Relaxed structures from a DFT study of a free-standing (011) film of 8 cation layers cut from polar orthorhombic (Pca21) HfO2; polar axis c, with 1 H2O taken up on each face per 37 Å² cell

They can include metastable forms, forms that only their symmetry keeps from distorting, and reference structures, such as a clean host or a free molecule. Many lattices were held, and may come from another functional. Learned potentials proposed many of the starting structures, and made any amorphous part.

A film (4 H, 16 Hf and 34 O atoms), relaxed in r2SCAN+rVV10:
54
Lattice="5.2247 0 0 0 7.1084 0 0 0 31.1" pbc="T T F"
H 4.09 6.947 6.993
O 4.617 6.398 7.578
H 3.639 5.03 8.604
O 1.426 1.724 9.128
O 4.121 1.717 9.118
Hf 0.17 0.08 9.256
O 3.61 4.463 9.399
O 0.992 5.219 9.473
Hf 0.197 3.308 9.645
O 4.01 6.854 10.744
Hf 2.844 1.616 10.758
Hf 2.453 5.358 11.034
O 1.402 0.082 11.058
O 1.695 3.341 11.207
O 4.417 2.887 11.303
O 3.786 5.107 12.63
O 3.31 1.053 12.821
O 1.203 5.354 12.76
Hf 5.05 6.995 12.761
Hf 0.159 3.564 12.971
O 0.737 1.587 13.312
O 4.046 3.312 14.454
Hf 2.476 1.717 14.614
O 1.475 3.602 14.611
Hf 2.813 5.208 14.583
O 4.563 6.4 14.659
O 1.867 6.888 15.05
O 3.823 1.459 16.181
Hf 5.099 3.418 16.344
O 1.227 1.81 16.379
O 3.362 4.682 16.479
Hf 0.198 7.069 16.49
O 0.794 5.104 16.867
Hf 2.819 1.637 18.069
O 4.548 2.859 18.137
O 4.063 6.83 18.102
O 1.516 7.106 18.141
Hf 2.442 5.221 18.309
O 1.815 3.281 18.696
O 3.943 4.844 19.787
O 3.71 1.514 19.932
Hf 4.942 6.783 20.003
Hf 0.007 3.085 20.163
O 1.322 5.466 20.178
O 0.972 1.184 20.519
O 1.427 3.329 21.621
O 3.687 6.748 21.578
Hf 2.74 4.868 21.679
Hf 2.597 1.616 21.757
O 3.967 3.219 21.842
O 2.107 1.006 23.507
O 2.212 5.357 23.518
H 2.172 0.1 23.853
H 1.702 4.796 24.107

A film (4 H, 16 Hf and 34 O atoms), relaxed in r2SCAN+rVV10:
54
Lattice="5.2247 0 0 0 7.1084 0 0 0 31.3" pbc="T T F"
H 4.092 6.953 6.981
O 4.617 6.405 7.57
H 3.634 5.037 8.597
O 1.422 1.733 9.12
O 4.116 1.726 9.11
Hf 0.165 0.089 9.249
O 3.606 4.472 9.393
O 0.989 5.227 9.466
Hf 0.193 3.317 9.638
O 4.006 6.863 10.736
Hf 2.84 1.625 10.75
Hf 2.448 5.366 11.027
O 1.397 0.09 11.051
O 1.691 3.349 11.2
O 4.413 2.894 11.296
O 3.781 5.115 12.623
O 3.305 1.061 12.815
O 1.198 5.363 12.754
Hf 5.045 7.003 12.755
Hf 0.154 3.572 12.965
O 0.733 1.594 13.305
O 4.04 3.32 14.447
Hf 2.47 1.724 14.607
O 1.47 3.609 14.604
Hf 2.808 5.217 14.576
O 4.557 6.409 14.653
O 1.862 6.896 15.044
O 3.819 1.468 16.175
Hf 5.092 3.425 16.339
O 1.221 1.815 16.373
O 3.353 4.691 16.471
Hf 0.193 7.075 16.486
O 0.786 5.113 16.857
O 1.511 0.003 18.143
Hf 2.814 1.643 18.057
O 4.533 2.885 18.132
O 4.057 6.837 18.098
Hf 2.429 5.219 18.301
O 1.801 3.277 18.683
O 3.906 4.86 19.797
O 3.705 1.537 19.921
Hf 4.92 6.79 20.004
Hf 5.213 3.108 20.164
O 1.269 5.43 20.153
O 0.959 1.166 20.548
O 1.412 3.299 21.615
O 3.648 6.782 21.568
Hf 2.681 4.884 21.676
Hf 2.601 1.619 21.751
O 3.942 3.22 21.84
O 1.975 5.486 23.365
O 2.228 1.136 23.623
H 2.08 6.37 23.756
H 1.817 1.652 24.319

A film (4 H, 16 Hf and 34 O atoms), relaxed in r2SCAN+rVV10:
54
Lattice="5.2247 0 0 0 7.1084 0 0 0 31.3" pbc="T T F"
H 4.112 6.94 6.981
O 4.636 6.398 7.576
H 3.657 5.029 8.609
O 1.444 1.73 9.126
O 4.138 1.725 9.114
Hf 0.184 0.088 9.25
O 3.627 4.465 9.406
O 1.007 5.224 9.474
Hf 0.214 3.312 9.65
O 4.021 6.86 10.736
Hf 2.861 1.625 10.757
Hf 2.464 5.362 11.032
O 1.412 0.087 11.055
O 1.719 3.348 11.207
O 4.449 2.874 11.309
O 3.812 5.099 12.616
Hf 5.06 7.003 12.737
O 3.32 1.062 12.815
O 1.227 5.363 12.776
Hf 0.183 3.556 12.993
O 0.754 1.573 13.317
O 4.092 3.316 14.476
Hf 2.826 5.196 14.548
Hf 2.496 1.713 14.621
O 1.518 3.585 14.6
O 4.552 6.439 14.635
O 1.903 6.877 15.081
O 3.801 1.531 16.219
O 1.204 1.798 16.373
Hf 0.152 7.093 16.446
Hf 5.075 3.375 16.455
O 3.356 4.643 16.453
O 0.748 5.12 16.829
O 4.016 6.86 17.981
Hf 2.769 1.616 18.136
O 1.393 0.033 18.192
Hf 2.423 5.303 18.172
O 4.522 2.791 18.302
O 1.838 3.328 18.609
O 3.846 5.025 19.651
Hf 5.011 6.941 19.947
O 3.298 1.035 20.04
O 1.249 5.352 19.997
Hf 0.164 3.477 20.164
O 0.739 1.517 20.52
O 3.906 3.284 21.53
Hf 2.816 5.095 21.455
O 4.43 6.306 21.749
Hf 2.457 1.781 21.824
O 1.446 3.568 21.821
O 1.832 6.754 22.298
H 0.862 6.618 22.411
O 2.939 1.728 23.709
H 2.82 1 24.319
